Relaxed crystal structures

NbNi (R-3m), relaxed in r2SCAN:
{"group": "R-3m", "cell": {"a": 4.865, "c": 41.01}, "sites": [["Nb", "6c", 0, 0, 0.4687], ["Nb", "6c", 0, 0, 0.4074], ["Nb", "6c", 0, 0, 0.3401], ["Nb", "6c", 0, 0, 0.2263], ["Nb", "6c", 0, 0, 0.1082], ["Ni", "3a", 0, 0, 0], ["Ni", "9d", 0.5, 0, 0.5], ["Ni", "18h", 0.5007, 0.4993, 0.3821]]}

ZrNi (Pnma), relaxed in r2SCAN:
{"group": "Pnma", "cell": {"a": 6.303, "b": 4.152, "c": 5.062}, "sites": [["Zr", "4c", 0.1827, 0.25, 0.1415], ["Ni", "4c", 0.0395, 0.25, 0.6416]]}

Sc16Ni15 (Pm), no spin, relaxed in r2SCAN:
{"group": "Pm", "cell": {"a": 6.264, "b": 8.333, "c": 9.92, "beta": 90.21}, "sites": [["Sc", "1a", 0.18, 0, 0.07], ["Sc", "1a", 0.1821, 0, 0.5733], ["Sc", "1a", 0.6919, 0, 0.1788], ["Sc", "1a", 0.6807, 0, 0.679], ["Sc", "1b", 0.1848, 0.5, 0.0684], ["Sc", "1b", 0.1792, 0.5, 0.5665], ["Sc", "1b", 0.6819, 0.5, 0.1796], ["Sc", "1b", 0.6806, 0.5, 0.6774], ["Sc", "2c", 0.8116, 0.2513, 0.4268], ["Sc", "2c", 0.8187, 0.2482, 0.9274], ["Sc", "2c", 0.3223, 0.2506, 0.316], ["Sc", "2c", 0.3177, 0.2516, 0.8189], ["Ni", "1a", 0.0408, 0, 0.8184], ["Ni", "1a", 0.534, 0, 0.4287], ["Ni", "1a", 0.5324, 0, 0.9304], ["Ni", "1b", 0.0388, 0.5, 0.3183], ["Ni", "1b", 0.0325, 0.5, 0.8173], ["Ni", "1b", 0.5329, 0.5, 0.427], ["Ni", "1b", 0.5405, 0.5, 0.9303], ["Ni", "2c", 0.9651, 0.2526, 0.1769], ["Ni", "2c", 0.9648, 0.2495, 0.6742], ["Ni", "2c", 0.4655, 0.2482, 0.0701], ["Ni", "2c", 0.4586, 0.2489, 0.5667]]}

VNi (Pmm2), relaxed in r2SCAN:
{"group": "Pmm2", "cell": {"a": 2.695, "b": 3.264, "c": 8.118}, "sites": [["V", "1a", 0, 0, 0], ["V", "1d", 0.5, 0.5, 0.1868], ["Ni", "1a", 0, 0, 0.3571], ["V", "1d", 0.5, 0.5, 0.5324], ["Ni", "1a", 0, 0, 0.6817], ["Ni", "1d", 0.5, 0.5, 0.8465]]}

VNi (P4/mmm), relaxed in OFR2:
{"group": "P4/mmm", "cell": {"a": 2.492, "c": 3.694}, "sites": [["V", "1a", 0, 0, 0], ["Ni", "1d", 0.5, 0.5, 0.5]]}
